Relaxed structures from a DFT study of interstitial Cu at the intrinsic stacking fault on (111) in BN (F-43m)

They can include metastable forms and reference structures, such as a clean host or a free molecule. Learned potentials proposed many of the starting structures, and made any amorphous part.

A guest at one site (B132CuN132, charge +1), relaxed in r2SCAN:
265
Lattice="7.6573 -4.4209 0 0 8.8419 0 0 0 22.9619" pbc="T T T"
B 3.821 -2.204 0
B 6.372 -2.207 0
B 2.545 0.005 0.001
B 5.099 0.003 -0.001
B 7.65 0.005 0.002
B 1.268 2.214 0
B 3.822 2.213 0.002
B 6.374 2.214 0.001
B 2.545 4.427 0.002
B 5.096 4.425 0.002
B 7.649 4.425 0
B 1.269 6.639 0.002
N 7.653 -4.418 1.553
N 3.825 -2.207 1.553
N 6.376 -2.208 1.553
N 2.548 0.004 1.554
N 5.101 0.003 1.553
N 7.653 0.003 1.554
N 1.272 2.213 1.553
N 3.824 2.213 1.554
N 6.377 2.213 1.553
N 2.548 4.424 1.554
N 5.1 4.424 1.554
N 1.272 6.636 1.554
B 5.101 -2.945 2.072
B 7.654 -2.945 2.072
B 1.273 -0.734 2.073
B 3.826 -0.734 2.072
B 6.378 -0.734 2.072
B 2.549 1.476 2.072
B 5.102 1.476 2.072
B 7.654 1.476 2.072
B 1.273 3.687 2.072
B 3.825 3.686 2.072
B 6.378 3.686 2.072
B 2.549 5.898 2.072
N 5.105 -2.946 3.628
N 1.276 -0.735 3.628
N 3.829 -0.736 3.628
N 6.381 -0.736 3.628
N 0 1.475 3.628
N 2.552 1.475 3.628
N 5.105 1.475 3.628
N 1.276 3.685 3.628
N 3.828 3.685 3.628
N 6.381 3.685 3.628
N 0 5.896 3.628
N 2.552 5.896 3.628
B 6.382 -3.683 4.144
B 2.553 -1.473 4.144
B 5.106 -1.473 4.144
B 1.277 0.738 4.144
B 3.829 0.737 4.144
B 6.382 0.738 4.144
B 0.001 2.948 4.144
B 2.553 2.948 4.144
B 5.106 2.948 4.144
B 1.277 5.159 4.144
B 3.829 5.158 4.144
B 0.001 7.369 4.144
N 6.386 -3.684 5.703
N 2.556 -1.475 5.703
N 5.109 -1.475 5.703
N 1.28 0.736 5.703
N 3.833 0.736 5.703
N 6.385 0.736 5.703
N 0.004 2.947 5.703
N 2.556 2.946 5.703
N 5.109 2.947 5.703
N 1.28 5.157 5.703
N 3.833 5.157 5.702
N 0.004 7.368 5.703
B 3.834 -2.212 6.216
B 6.386 -2.211 6.217
B 0.005 -0.001 6.217
B 2.557 -0.002 6.217
B 5.11 -0.001 6.217
B 1.28 2.209 6.217
B 3.834 2.209 6.216
B 6.386 2.21 6.216
B 0.004 4.42 6.216
B 2.557 4.42 6.216
B 5.111 4.42 6.216
B 1.281 6.63 6.217
N 3.837 -2.215 7.778
N 6.389 -2.213 7.78
N 0.008 -0.003 7.78
N 2.56 -0.005 7.779
N 5.113 -0.003 7.779
N 1.283 2.208 7.779
N 3.838 2.208 7.778
N 6.39 2.209 7.778
N 0.006 4.419 7.778
N 2.56 4.419 7.778
N 5.115 4.42 7.778
N 1.284 6.629 7.78
B 5.115 -2.95 8.291
B 1.285 -0.741 8.292
B 3.838 -0.743 8.289
B 6.389 -0.74 8.292
B 0.008 1.47 8.291
B 2.561 1.469 8.289
B 5.117 1.471 8.288
B 1.281 3.683 8.287
B 3.84 3.683 8.286
B 6.391 3.682 8.291
B 0.008 5.892 8.29
B 2.561 5.892 8.289
N 2.565 1.468 9.85
N 1.282 3.683 9.849
N 3.845 3.685 9.847
N 5.119 -2.95 9.86
N 3.843 -0.747 9.852
N 6.392 -0.742 9.861
N 0.009 1.467 9.859
N 5.123 1.469 9.85
N 6.394 3.68 9.859
N 0.011 5.891 9.858
N 2.564 5.892 9.855
N 1.286 8.098 9.859
B 2.566 2.954 10.345
B 2.566 -1.479 10.373
B 5.119 -1.48 10.377
B 1.284 0.728 10.368
B 3.855 0.724 10.356
B 6.397 0.73 10.375
B 0.008 2.938 10.37
B 5.122 2.94 10.365
B 1.287 5.159 10.367
B 3.843 5.161 10.366
B 6.391 5.151 10.378
B 0.009 7.361 10.376
N 3.868 0.716 11.913
N 2.57 2.961 11.902
N 1.288 5.16 11.949
N 3.849 5.165 11.949
N 2.567 -1.483 11.96
N 5.122 -1.481 11.967
N 1.286 0.721 11.953
N 6.402 0.726 11.963
N 0.009 2.933 11.96
N 5.127 2.94 11.951
N 6.392 5.148 11.968
N 0.008 7.357 11.963
B 2.595 1.454 12.383
B 1.272 3.692 12.425
B 3.877 3.706 12.423
B 5.12 -2.945 12.491
B 3.846 -0.745 12.478
B 6.395 -0.747 12.49
B 0.011 1.452 12.478
B 5.134 1.463 12.475
B 6.395 3.674 12.489
B 0.012 5.884 12.486
B 2.567 5.891 12.482
B 1.286 8.084 12.468
N 2.803 1.559 13.835
N 1.302 3.698 14.01
N 3.904 3.748 14.04
N 1.27 8.029 14.047
N 7.616 -2.995 14.085
N 5.103 -2.937 14.084
N 6.406 -0.754 14.087
N 3.844 -0.734 14.069
N 5.171 1.462 14.072
N 6.383 3.666 14.088
N 0.015 5.865 14.08
N 2.568 5.892 14.075
B 2.67 3.029 14.166
B 3.904 0.745 14.544
B 5.115 -1.474 14.613
B 6.407 0.721 14.612
B 0.009 2.938 14.608
B 5.125 2.933 14.612
B 7.626 2.88 14.62
B 6.331 5.142 14.623
B 1.299 5.162 14.603
B 3.841 5.186 14.612
B 2.573 7.353 14.608
B 0.976 0.451 14.675
Cu 1.938 1.849 15.345
N 5.101 -1.469 16.181
N 7.645 -1.437 16.219
N 1.174 0.473 16.19
N 3.799 0.748 16.171
N 6.36 0.734 16.183
N 5.084 2.948 16.188
N 7.61 2.897 16.192
N 1.268 5.164 16.18
N 3.831 5.174 16.186
N 6.352 5.154 16.192
N 2.561 7.331 16.176
N 2.569 3.057 16.476
B 6.362 -2.21 16.728
B 2.527 -0.077 16.717
B 5.088 0.001 16.709
B 7.633 0.041 16.722
B 6.351 2.191 16.719
B 5.082 4.423 16.72
B 1.258 6.621 16.712
B 3.833 6.628 16.712
B 3.833 2.24 16.795
B 7.576 4.365 16.758
B 2.558 4.498 16.76
B 1.243 2.492 16.951
N 3.82 -2.2 18.277
N 6.365 -2.207 18.28
N 2.533 -0.001 18.273
N 5.091 0.004 18.273
N 7.644 0.017 18.285
N 3.836 2.205 18.326
N 6.362 2.209 18.283
N 5.085 4.424 18.282
N 7.621 4.413 18.299
N 2.542 4.472 18.328
N 1.262 6.64 18.276
N 1.241 2.215 18.366
B 7.619 -2.954 18.834
B 3.818 -0.733 18.803
B 6.364 -0.729 18.806
B 2.552 1.469 18.828
B 5.1 1.471 18.826
B 7.642 1.488 18.81
B 3.818 3.7 18.831
B 6.354 3.681 18.819
B 2.543 5.921 18.828
B 5.086 5.899 18.807
B 1.255 8.107 18.808
B 1.264 3.735 18.859
N 7.635 -2.947 20.375
N 3.818 -0.73 20.359
N 6.37 -0.731 20.359
N 2.542 1.474 20.37
N 5.099 1.473 20.373
N 7.647 1.483 20.364
N 1.263 3.701 20.384
N 3.818 3.692 20.374
N 6.362 3.685 20.368
N 2.541 5.914 20.375
N 5.091 5.9 20.361
N 1.263 8.111 20.362
B 2.542 -1.462 20.891
B 5.093 -1.468 20.884
B 7.641 -1.468 20.894
B 1.263 0.739 20.891
B 3.822 0.739 20.892
B 6.373 0.742 20.89
B 5.094 2.95 20.895
B 2.544 2.954 20.895
B 7.644 2.953 20.888
B 1.266 5.176 20.899
B 3.817 5.168 20.893
B 6.363 5.16 20.893
N 2.544 -1.465 22.442
N 5.097 -1.469 22.437
N 7.647 -1.469 22.442
N 1.267 0.741 22.441
N 3.821 0.74 22.442
N 6.375 0.74 22.441
N 2.544 2.951 22.442
N 5.096 2.95 22.444
N 7.649 2.953 22.44
N 1.268 5.167 22.445
N 3.82 5.164 22.442
N 6.37 5.161 22.442

A guest at one site (B132CuN132, charge +1), relaxed in r2SCAN:
265
Lattice="7.6573 -4.4209 0 0 8.8419 0 0 0 22.9619" pbc="T T T"
N 3.83 -2.201 1.528
N 6.382 -2.199 1.527
N 0.002 0.01 1.526
N 2.553 0.009 1.526
N 5.105 0.011 1.526
N 1.277 2.221 1.527
N 3.832 2.221 1.526
N 6.384 2.221 1.529
N 0 4.432 1.527
N 2.555 4.431 1.525
N 5.11 4.433 1.525
N 1.278 6.64 1.528
B 5.107 -2.935 2.039
B 1.277 -0.728 2.038
B 3.829 -0.726 2.037
B 6.38 -0.723 2.038
B 0 1.485 2.038
B 2.554 1.484 2.036
B 5.107 1.486 2.038
B 1.277 3.697 2.037
B 3.835 3.698 2.033
B 6.386 3.696 2.038
B 0.001 5.906 2.042
B 2.554 5.904 2.039
N 5.107 -2.931 3.607
N 7.655 -2.932 3.603
N 1.276 -0.727 3.604
N 3.827 -0.723 3.603
N 6.376 -0.719 3.602
N 2.554 1.488 3.599
N 5.108 1.49 3.605
N 1.276 3.703 3.6
N 3.841 3.705 3.593
N 6.387 3.701 3.606
N 0.001 5.909 3.612
N 2.554 5.906 3.607
B 6.381 -3.668 4.117
B 2.552 -1.465 4.112
B 5.101 -1.455 4.115
B 7.649 -1.452 4.106
B 1.273 0.747 4.106
B 3.832 0.752 4.107
B 6.381 0.753 4.121
B 2.567 2.974 4.092
B 5.116 2.968 4.108
B 1.277 5.173 4.121
B 3.834 5.175 4.116
B 0.002 7.382 4.122
N 2.579 2.984 5.633
N 6.375 -3.665 5.695
N 2.55 -1.466 5.681
N 5.095 -1.452 5.686
N 7.642 -1.449 5.666
N 1.269 0.747 5.673
N 3.833 0.756 5.676
N 6.38 0.754 5.697
N 5.122 2.971 5.68
N 1.277 5.176 5.699
N 3.834 5.18 5.693
N 0 7.385 5.701
B 1.274 2.248 6.109
B 3.86 2.247 6.147
B 7.642 -4.403 6.202
B 3.824 -2.192 6.207
B 6.362 -2.188 6.186
B 2.552 -0.003 6.158
B 5.106 0.018 6.207
B 7.655 0.017 6.207
B 6.386 2.222 6.214
B 2.563 4.449 6.197
B 5.102 4.439 6.212
B 1.273 6.649 6.213
N 1.441 2.357 7.567
N 2.57 0.012 7.729
N 3.805 -2.186 7.791
N 6.305 -2.174 7.753
N 5.104 0.016 7.789
N 3.902 2.243 7.755
N 6.383 2.206 7.796
N 0.004 4.431 7.785
N 5.088 4.429 7.8
N 7.594 4.41 7.797
N 2.573 4.472 7.785
N 1.271 6.658 7.799
B 2.666 1.525 7.911
B 1.27 -0.726 8.319
B 3.839 -0.722 8.315
B 6.37 -0.711 8.319
B 5.129 1.472 8.321
B 1.315 3.739 8.256
B 3.825 3.705 8.323
B 6.343 3.65 8.332
B 0.001 5.903 8.323
B 2.548 5.919 8.32
B 5.029 5.901 8.325
B 7.269 -3.052 8.369
Cu 1.285 1.491 9.103
N 7.353 -2.893 9.886
N 3.831 -0.751 9.894
N 6.349 -0.707 9.887
N 5.124 1.469 9.896
N 1.271 3.649 9.882
N 3.821 3.664 9.902
N 6.366 3.661 9.904
N 0.003 5.888 9.892
N 2.538 5.872 9.893
N 5.032 5.877 9.899
N 1.305 8.072 9.931
N 2.677 1.427 10.176
B 5.084 -1.488 10.426
B 7.57 -1.456 10.429
B 6.382 0.745 10.426
B 5.1 2.926 10.437
B 7.652 2.93 10.446
B 1.268 5.14 10.424
B 3.797 5.139 10.432
B 2.575 7.319 10.44
B 3.912 0.7 10.476
B 2.588 2.932 10.512
B 6.288 5.116 10.466
B 1.533 0.552 10.674
N 5.105 -1.494 12.002
N 7.65 -1.494 11.996
N 6.389 0.723 12.003
N 5.101 2.927 12.012
N 7.656 2.93 12.012
N 1.274 5.14 11.999
N 3.821 5.14 12.008
N 6.36 5.129 12.019
N 2.56 7.345 12.015
N 1.283 0.698 12.091
N 3.872 0.704 12.055
N 2.555 2.949 12.055
B 7.636 -2.965 12.545
B 6.378 -0.752 12.539
B 1.272 3.674 12.548
B 0.001 5.874 12.539
B 2.553 5.872 12.544
B 5.095 5.878 12.546
B 3.844 -0.76 12.561
B 2.583 1.465 12.594
B 5.121 1.454 12.561
B 3.832 3.676 12.561
B 6.372 3.662 12.55
B 1.274 8.057 12.585
N 7.654 -2.96 14.107
N 3.831 -0.756 14.119
N 6.38 -0.75 14.104
N 2.562 1.462 14.131
N 5.114 1.462 14.12
N 1.272 3.671 14.11
N 3.835 3.673 14.118
N 6.383 3.668 14.112
N 0.002 5.879 14.106
N 2.553 5.877 14.109
N 5.103 5.882 14.109
N 1.278 8.08 14.126
B 5.107 -1.488 14.639
B 7.655 -1.485 14.635
B 1.277 0.723 14.644
B 3.838 0.722 14.649
B 6.385 0.723 14.638
B 2.555 2.94 14.645
B 5.109 2.935 14.644
B 7.656 2.928 14.643
B 1.276 5.144 14.636
B 3.83 5.145 14.64
B 6.38 5.144 14.636
B 2.557 7.348 14.645
N 5.108 -1.484 16.189
N 1.277 0.727 16.189
N 3.833 0.726 16.193
N 6.385 0.726 16.189
N 0.001 2.937 16.186
N 2.554 2.94 16.191
N 5.107 2.938 16.192
N 1.278 5.148 16.187
N 3.83 5.149 16.189
N 6.382 5.148 16.187
N 0 7.356 16.19
N 2.555 7.356 16.192
B 6.383 -2.219 16.709
B 2.555 -0.01 16.711
B 5.109 -0.01 16.712
B 1.277 2.203 16.71
B 3.831 2.203 16.712
B 6.383 2.201 16.712
B 0.002 4.412 16.71
B 2.554 4.414 16.711
B 5.107 4.413 16.711
B 1.278 6.622 16.711
B 3.832 6.622 16.712
B 0 8.833 16.71
N 6.383 -2.216 18.263
N 2.554 -0.005 18.263
N 5.108 -0.005 18.264
N 1.278 2.206 18.262
N 3.83 2.206 18.264
N 6.383 2.205 18.264
N 0.002 4.416 18.263
N 2.554 4.417 18.264
N 5.107 4.417 18.263
N 1.278 6.626 18.264
N 3.831 6.627 18.264
N 0.001 8.837 18.263
B 3.831 -0.741 18.782
B 6.383 -0.741 18.782
B 0.002 1.47 18.781
B 2.554 1.47 18.782
B 5.107 1.47 18.783
B 1.278 3.681 18.782
B 3.831 3.681 18.782
B 6.383 3.68 18.782
B 0.002 5.89 18.782
B 2.554 5.891 18.783
B 5.107 5.891 18.782
B 1.278 8.101 18.782
N 5.107 -2.947 20.338
N 1.278 -0.737 20.338
N 3.83 -0.737 20.338
N 6.383 -0.737 20.338
N 0.002 1.474 20.337
N 2.554 1.474 20.337
N 5.107 1.474 20.338
N 1.278 3.684 20.338
N 3.831 3.684 20.338
N 6.383 3.684 20.338
N 0.002 5.895 20.338
N 2.554 5.895 20.338
B 6.383 -3.682 20.854
B 2.554 -1.472 20.854
B 5.107 -1.472 20.854
B 1.278 0.738 20.854
B 3.83 0.738 20.854
B 6.383 0.738 20.854
B 0.002 2.949 20.854
B 2.554 2.949 20.854
B 5.107 2.949 20.854
B 1.278 5.159 20.854
B 3.831 5.159 20.854
B 0.002 7.369 20.854
N 6.384 -3.678 22.412
N 2.554 -1.469 22.413
N 5.106 -1.468 22.413
N 1.278 0.742 22.412
N 3.83 0.742 22.412
N 6.383 0.742 22.413
N 0.002 2.953 22.413
N 2.554 2.953 22.413
N 5.107 2.953 22.413
N 1.278 5.163 22.413
N 3.831 5.163 22.413
N 0.002 7.373 22.413
B 3.83 -2.204 22.927
B 6.383 -2.204 22.927
B 0.002 0.007 22.926
B 2.554 0.006 22.926
B 5.106 0.007 22.926
B 1.278 2.217 22.927
B 3.831 2.217 22.926
B 6.383 2.217 22.927
B 0.001 4.428 22.927
B 2.554 4.427 22.926
B 5.108 4.428 22.925
B 1.278 6.637 22.927

A guest at one site (B132CuN132, charge +1), relaxed in r2SCAN:
265
Lattice="7.6573 -4.4209 0 0 8.8419 0 0 0 22.9619" pbc="T T T"
B 3.829 -2.209 -0.001
B 6.382 -2.211 -0.001
B 5.104 4.421 -0.001
N 0.001 0 1.549
N 2.553 0.001 1.549
N 5.104 0.001 1.549
N 1.277 2.21 1.549
N 3.828 2.211 1.549
N 6.381 2.211 1.549
N 0 4.421 1.549
N 2.552 4.42 1.549
N 1.276 6.631 1.549
N 3.828 -2.21 1.551
N 6.382 -2.211 1.551
N 5.104 4.421 1.551
B 5.105 -2.947 2.073
B 1.276 -0.737 2.072
B 3.828 -0.736 2.072
B 6.381 -0.736 2.072
B 0.001 1.474 2.072
B 2.552 1.474 2.072
B 5.105 1.474 2.072
B 1.276 3.684 2.072
B 3.828 3.684 2.072
B 6.381 3.684 2.072
B 0 5.895 2.072
B 2.552 5.895 2.072
N 5.105 -2.947 3.629
N 1.276 -0.737 3.629
N 3.829 -0.736 3.629
N 6.381 -0.736 3.629
N 0 1.474 3.629
N 2.552 1.474 3.629
N 5.105 1.474 3.629
N 1.276 3.684 3.629
N 3.828 3.684 3.629
N 6.381 3.684 3.629
N 0 5.895 3.629
N 2.552 5.895 3.629
B 6.381 -3.684 4.149
B 2.552 -1.473 4.149
B 5.105 -1.473 4.149
B 1.276 0.737 4.149
B 3.828 0.737 4.149
B 6.381 0.737 4.149
B 0 2.947 4.149
B 2.552 2.947 4.149
B 5.105 2.947 4.149
B 1.276 5.158 4.149
B 3.828 5.158 4.149
B 0 7.368 4.149
N 6.381 -3.684 5.709
N 2.552 -1.473 5.709
N 5.105 -1.473 5.709
N 1.276 0.737 5.709
N 3.828 0.737 5.709
N 6.381 0.737 5.709
N 0 2.947 5.709
N 2.552 2.947 5.709
N 5.105 2.947 5.709
N 1.276 5.158 5.709
N 3.828 5.158 5.709
N 0 7.368 5.709
B 3.828 -2.21 6.226
B 6.381 -2.21 6.226
B 0 0 6.226
B 2.552 0 6.226
B 5.105 0 6.226
B 1.276 2.211 6.226
B 3.828 2.21 6.226
B 6.381 2.21 6.226
B 0 4.421 6.226
B 2.552 4.421 6.226
B 5.105 4.421 6.226
B 1.276 6.632 6.226
N 3.828 -2.21 7.789
N 6.381 -2.21 7.789
N 0 0 7.789
N 2.552 0 7.79
N 5.105 0 7.789
N 1.276 2.211 7.79
N 3.829 2.21 7.79
N 6.381 2.21 7.789
N 0 4.421 7.789
N 2.552 4.421 7.789
N 5.105 4.421 7.789
N 1.276 6.632 7.789
B 5.105 -2.947 8.302
B 1.276 -0.736 8.304
B 3.828 -0.737 8.304
B 6.381 -0.736 8.303
B 0 1.474 8.304
B 2.552 1.474 8.305
B 5.105 1.473 8.304
B 1.277 3.685 8.304
B 3.829 3.684 8.304
B 6.381 3.684 8.303
B 0 5.895 8.304
B 2.552 5.895 8.303
N 5.105 -2.947 9.866
N 1.275 -0.736 9.871
N 3.828 -0.737 9.871
N 6.382 -0.736 9.869
N 0 1.474 9.871
N 2.552 1.474 9.873
N 5.105 1.473 9.871
N 1.277 3.685 9.871
N 3.829 3.684 9.871
N 6.381 3.683 9.869
N 0 5.895 9.872
N 2.551 5.895 9.869
B 5.107 -1.474 10.384
B 1.276 0.737 10.389
B 3.829 0.736 10.389
B 6.381 0.737 10.388
B 0 2.95 10.386
B 2.553 2.948 10.389
B 5.107 2.946 10.386
B 1.276 5.158 10.388
B 3.828 5.16 10.384
B 6.379 5.156 10.384
B 0 7.368 10.388
B 2.55 7.367 10.386
N 5.108 -1.476 11.963
N 1.273 0.738 11.974
N 3.829 0.734 11.974
N 6.381 0.737 11.972
N 2.555 2.949 11.974
N 5.109 2.945 11.967
N -0.001 2.953 11.967
N 1.276 5.158 11.972
N 3.829 5.162 11.963
N 6.377 5.156 11.963
N 0 7.368 11.972
N 2.548 7.365 11.967
B 5.105 -2.947 12.484
B 7.643 -2.94 12.477
B 3.829 -0.753 12.477
B 6.381 -0.734 12.489
B 2.552 1.474 12.488
B 5.108 1.472 12.49
B 1.276 3.688 12.49
B 3.842 3.693 12.477
B 6.384 3.683 12.489
B 0 5.895 12.494
B 2.55 5.893 12.489
B 1.273 8.103 12.49
N 7.62 -2.934 14.046
N 3.836 -0.776 14.046
N 3.859 3.71 14.046
N 5.105 -2.947 14.07
N 6.383 -0.734 14.077
N 2.552 1.474 14.081
N 5.114 1.465 14.083
N 1.279 3.696 14.083
N 6.382 3.681 14.077
N 0 5.895 14.08
N 2.549 5.895 14.077
N 1.264 8.102 14.083
B 5.12 -1.492 14.595
B 7.65 -1.467 14.589
B 1.171 0.725 14.564
B 3.891 0.652 14.564
B 6.393 0.735 14.605
B 7.65 2.938 14.605
B 2.595 3.044 14.564
B 5.114 2.951 14.589
B 1.272 5.169 14.605
B 3.837 5.18 14.595
B 6.358 5.154 14.595
B 2.551 7.359 14.589
N 3.974 0.468 16.129
N 0.97 0.745 16.129
N 2.713 3.208 16.129
N 5.136 -1.509 16.179
N 7.607 -1.436 16.17
N 6.408 0.736 16.181
Cu 2.552 1.474 16.165
N 7.643 2.925 16.181
N 5.162 2.972 16.17
N 6.334 5.149 16.179
N 1.263 5.181 16.181
N 3.844 5.203 16.179
N 2.545 7.306 16.17
B 3.867 -2.23 16.705
B 6.345 -2.234 16.705
B 5.2 -0.046 16.722
B 6.398 2.196 16.707
B 0.004 4.443 16.707
B 7.57 4.362 16.722
B 2.544 4.527 16.722
B 5.103 4.464 16.705
B 1.255 6.624 16.707
B 2.793 -0.252 16.798
B 0.937 2.128 16.798
B 3.927 2.545 16.798
N 3.838 -2.213 18.276
N 6.374 -2.217 18.276
N 2.585 -0.034 18.281
N 5.127 -0.006 18.282
N 1.23 2.199 18.281
N 6.382 2.207 18.27
N 3.841 2.256 18.281
N 0.002 4.423 18.27
N 2.546 4.444 18.282
N 5.102 4.431 18.276
N 7.641 4.405 18.282
N 1.273 6.633 18.27
B 7.624 -2.969 18.828
B 5.105 -2.947 18.809
B 3.864 -0.754 18.828
B 6.391 -0.739 18.808
B 2.552 1.474 18.78
B 5.121 1.475 18.798
B 1.266 3.698 18.798
B 3.826 3.723 18.828
B 6.374 3.677 18.808
B 0 5.895 18.801
B 2.549 5.904 18.808
B 1.269 8.09 18.798
N 1.277 -0.737 20.35
N 2.552 1.474 20.333
N 5.105 1.475 20.35
N 1.275 3.684 20.35
N 7.649 -2.954 20.364
N 5.105 -2.947 20.361
N 3.839 -0.74 20.364
N 6.387 -0.739 20.358
N 3.827 3.695 20.364
N 6.376 3.681 20.358
N 0 5.895 20.353
N 2.552 5.901 20.358
B 2.553 -1.473 20.884
B 5.111 -1.476 20.89
B 1.275 0.734 20.876
B 3.832 0.737 20.876
B 6.383 0.737 20.881
B 0 2.946 20.884
B 5.104 2.948 20.884
B 7.656 2.946 20.881
B 2.55 2.95 20.876
B 1.275 5.16 20.881
B 3.827 5.165 20.89
B 6.376 5.153 20.89
N 2.553 -1.472 22.434
N 5.107 -1.474 22.437
N 1.278 0.737 22.429
N 3.828 0.738 22.429
N 6.381 0.737 22.432
N 0.001 2.947 22.434
N 2.551 2.946 22.429
N 5.104 2.947 22.434
N 1.276 5.158 22.432
N 3.828 5.16 22.438
N 6.379 5.156 22.438
N 0 7.368 22.432
B 0 -0.001 22.957
B 2.553 0.001 22.956
B 5.105 0.001 22.957
B 1.277 2.21 22.956
B 3.828 2.21 22.956
B 6.381 2.211 22.958
B 0 4.421 22.958
B 2.551 4.421 22.957
B 1.276 6.632 22.958
